Relaxed structures from a DFT study of gaseous AsCl2(NCO); name: dichloro(isocyanato)arsine

They can include metastable forms and fragments. An ion may have rearranged or come apart. Learned potentials proposed many of the starting structures.

The neutral form of AsCl2(NCO) (1 As, 1 C, 2 Cl, 1 N and 1 O atoms, singlet), relaxed in ωB97X-D3(BJ):
6
pbc="F F F"
As 0.248 -1.348 0.615
Cl -0.018 0.01 2.285
Cl 2.183 -0.631 -0.055
O -0.823 1.779 -1.297
C -0.785 0.68 -0.938
N -0.804 -0.491 -0.61

The cation of AsCl2(NCO) (1 As, 1 C, 2 Cl, 1 N and 1 O atoms, charge +1, doublet), relaxed in ωB97X-D3(BJ):
6
pbc="F F F"
As 0.802 -0.794 0.145
Cl 0.219 -1.092 2.124
Cl 2.785 -0.2 0.095
O -2.401 0.874 -1.031
C -1.307 0.671 -0.784
N -0.098 0.541 -0.55

The anion of AsCl2(NCO) (1 As, 1 C, 2 Cl, 1 N and 1 O atoms, charge -1, doublet), relaxed in ωB97X-D3(BJ):
6
pbc="F F F"
As 0.711 -0.63 1.062
Cl -0.603 -0.32 3.064
Cl 2.041 -0.931 -1.022
O -0.898 0.961 -2.153
C -0.685 0.613 -1.053
N -0.566 0.308 0.103

The neutral form of AsCl(NCO) (1 As, 1 C, 1 Cl, 1 N and 1 O atoms, doublet), relaxed in ωB97X-D3(BJ):
5
pbc="F F F"
As 1.331 -0.925 -0.756
Cl 1.482 -0.904 1.404
O -1.694 1.15 0.507
C -0.936 0.61 -0.186
N -0.184 0.07 -0.968

The cation of AsCl(NCO) (1 As, 1 C, 1 Cl, 1 N and 1 O atoms, charge +1, singlet), relaxed in ωB97X-D3(BJ):
5
pbc="F F F"
As 1.674 -0.343 0.236
Cl 1.3 -0.384 -1.812
O -2.084 0.454 0.161
C -1.017 0.246 0.491
N 0.127 0.027 0.925

The anion of AsCl(NCO) (1 As, 1 C, 1 Cl, 1 N and 1 O atoms, charge -1, singlet), relaxed in ωB97X-D3(BJ):
5
pbc="F F F"
As 1.484 -0.959 -0.661
Cl 1.547 -0.988 1.613
O -1.924 1.238 0.166
C -1.001 0.643 -0.298
N -0.106 0.067 -0.821
